Relaxed structures: Fm-3m Ca(100) on R-3m Ba3Nb2O8(01-12)

6 cells of Ca(100) on 2 of Ba3Nb2O8(01-12), with [011] along [01-1-1]; the film is strained by +1.9% and +0.8% in the plane and −2.1% along its normal. The learned potential PET-MAD placed the film on the substrate, for up to three pairs of terminations. DFT then relaxed up to 6 Å on each side of the interface, with the rest of the substrate held and the rest of the film rigid, and the same atoms of each slab alone.

The interface (Ba24Ca30Nb16O64), relaxed in r2SCAN+rVV10:
134
Lattice="0 7.9162 0 -12.0121 0 0 0 0 44.8" pbc="T T F"
O -6.554 5.893 6.592
O -0.548 5.893 6.592
Ba -8.877 4.947 7.168
Ba -2.871 4.947 7.168
O -6.55 0.849 7.559
O -0.544 0.849 7.559
Nb -6.055 7.051 7.925
Nb -0.049 7.051 7.925
O -10.221 6.821 8.393
O -4.215 6.821 8.393
O -10.353 3.398 8.757
O -4.346 3.398 8.757
O -7.542 3.59 8.889
O -1.536 3.59 8.889
Ba -8.752 1.135 9.035
Ba -2.746 1.135 9.035
O -7.221 6.671 9.336
O -1.215 6.671 9.336
Nb -11.928 3.256 9.741
Nb -5.923 3.256 9.741
O -6.07 1.651 10.638
O -0.064 1.651 10.638
Ba -8.991 5.156 10.783
Ba -2.985 5.156 10.783
O -11.775 4.549 11.056
O -5.769 4.549 11.056
O -9.079 7.822 11.393
O -3.073 7.822 11.393
Ba -6.01 7.215 11.748
Ba -0.004 7.215 11.748
O -8.968 2.883 11.948
O -2.962 2.883 11.948
Nb -9.009 1.216 12.713
Nb -3.003 1.216 12.713
O -10.517 5.683 13.426
O -7.501 5.683 13.426
O -4.511 5.683 13.426
O -1.495 5.683 13.426
Ba -6.006 3.359 13.598
Ba 0 3.359 13.598
O -10.517 1.036 13.77
O -7.501 1.036 13.77
O -4.511 1.036 13.77
O -1.495 1.036 13.77
Nb -9.009 5.503 14.482
Nb -3.003 5.503 14.482
O -9.009 3.849 15.288
O -3.003 3.849 15.288
Ba -6.006 7.45 15.462
Ba 0 7.45 15.462
O -9.009 6.827 15.774
O -3.003 6.827 15.774
O -6.006 2.17 16.098
O 0 2.17 16.098
Ba -9.009 1.547 16.41
Ba -3.003 1.547 16.41
O -6.006 5.148 16.584
O 0 5.148 16.584
Nb -6.006 3.494 17.389
Nb 0 3.494 17.389
O -10.504 0.045 18.101
O -7.514 0.045 18.101
O -4.498 0.045 18.101
O -1.508 0.045 18.101
Ba -9.009 5.638 18.273
Ba -3.003 5.638 18.273
O -10.504 3.314 18.446
O -7.514 3.314 18.446
O -4.498 3.314 18.446
O -1.508 3.314 18.446
Nb -6.006 7.781 19.158
Nb 0 7.781 19.158
O -11.988 6.093 19.87
O -6.042 6.087 19.855
Ba -9.007 1.701 20.144
Ba -3.002 1.799 20.154
O -11.899 1.161 20.494
O -6.128 1.153 20.502
O -9.002 4.302 20.846
O -2.979 4.418 20.753
Ba -0.012 3.849 21.064
Ba -5.998 3.85 21.062
O -3.026 7.329 21.08
O -9.057 7.3 21.366
Nb -2.998 5.751 22.032
Nb -9.009 5.626 22.155
O -4.489 2.214 22.741
O -1.499 2.178 22.762
O -4.608 5.485 22.908
O -1.386 5.517 22.917
Ba -11.961 7.814 22.933
Ba -5.976 7.817 22.966
O -10.588 5.406 23.086
O -7.414 5.439 23.069
O -10.479 2.015 23.666
O -7.513 2.002 23.675
Nb -3.006 1.869 23.811
O -3.098 0.075 24.291
Ba -5.806 3.975 24.624
Ba -0.205 3.968 24.626
Nb -9 1.797 24.769
O -3.013 3.226 25.088
O -9.02 0.136 25.653
O -8.994 3.123 26.093
Ca -3.034 7.327 26.487
Ca -10.792 7.42 27.118
Ca -7.264 7.397 27.128
Ca -3.002 3.285 27.311
Ca -10.662 3.387 27.761
Ca -7.33 3.365 27.768
Ca -4.989 5.408 29.846
Ca -1.014 5.413 29.839
Ca -5.004 1.337 29.911
Ca -1 1.347 29.907
Ca -9.007 5.487 30.199
Ca -9.011 1.321 30.27
Ca -11.011 3.387 32.691
Ca -7.006 3.387 32.691
Ca -3.002 3.387 32.691
Ca -11.011 7.346 32.691
Ca -7.006 7.346 32.691
Ca -3.002 7.346 32.691
Ca -9.011 1.404 35.391
Ca -5.007 1.404 35.391
Ca -1.003 1.404 35.391
Ca -9.011 5.362 35.391
Ca -5.007 5.362 35.391
Ca -1.003 5.362 35.391
Ca -11.011 3.378 38.019
Ca -7.007 3.378 38.019
Ca -3.003 3.378 38.019
Ca -11.011 7.336 38.019
Ca -7.007 7.336 38.019
Ca -3.003 7.336 38.019

The strained slab of Fm-3m Ca(100) alone (Ca30), relaxed in r2SCAN+rVV10:
30
Lattice="0 7.9162 0 -12.0121 0 0 0 0 24" pbc="T T F"
Ca -10.999 3.303 6.673
Ca -6.995 3.303 6.673
Ca -2.991 3.303 6.673
Ca -10.999 7.261 6.673
Ca -6.995 7.261 6.673
Ca -2.991 7.261 6.673
Ca -9 1.329 9.301
Ca -4.995 1.329 9.301
Ca -0.992 1.329 9.301
Ca -9 5.287 9.301
Ca -4.995 5.287 9.301
Ca -0.992 5.287 9.301
Ca -10.999 3.313 11.999
Ca -6.995 3.313 11.999
Ca -2.991 3.313 11.999
Ca -10.999 7.271 11.999
Ca -6.995 7.271 11.999
Ca -2.991 7.271 11.999
Ca -9 1.329 14.699
Ca -4.996 1.329 14.699
Ca -0.992 1.329 14.699
Ca -9 5.287 14.699
Ca -4.996 5.287 14.699
Ca -0.992 5.287 14.699
Ca -11 3.303 17.327
Ca -6.996 3.303 17.327
Ca -2.992 3.303 17.327
Ca -11 7.261 17.327
Ca -6.996 7.261 17.327
Ca -2.992 7.261 17.327
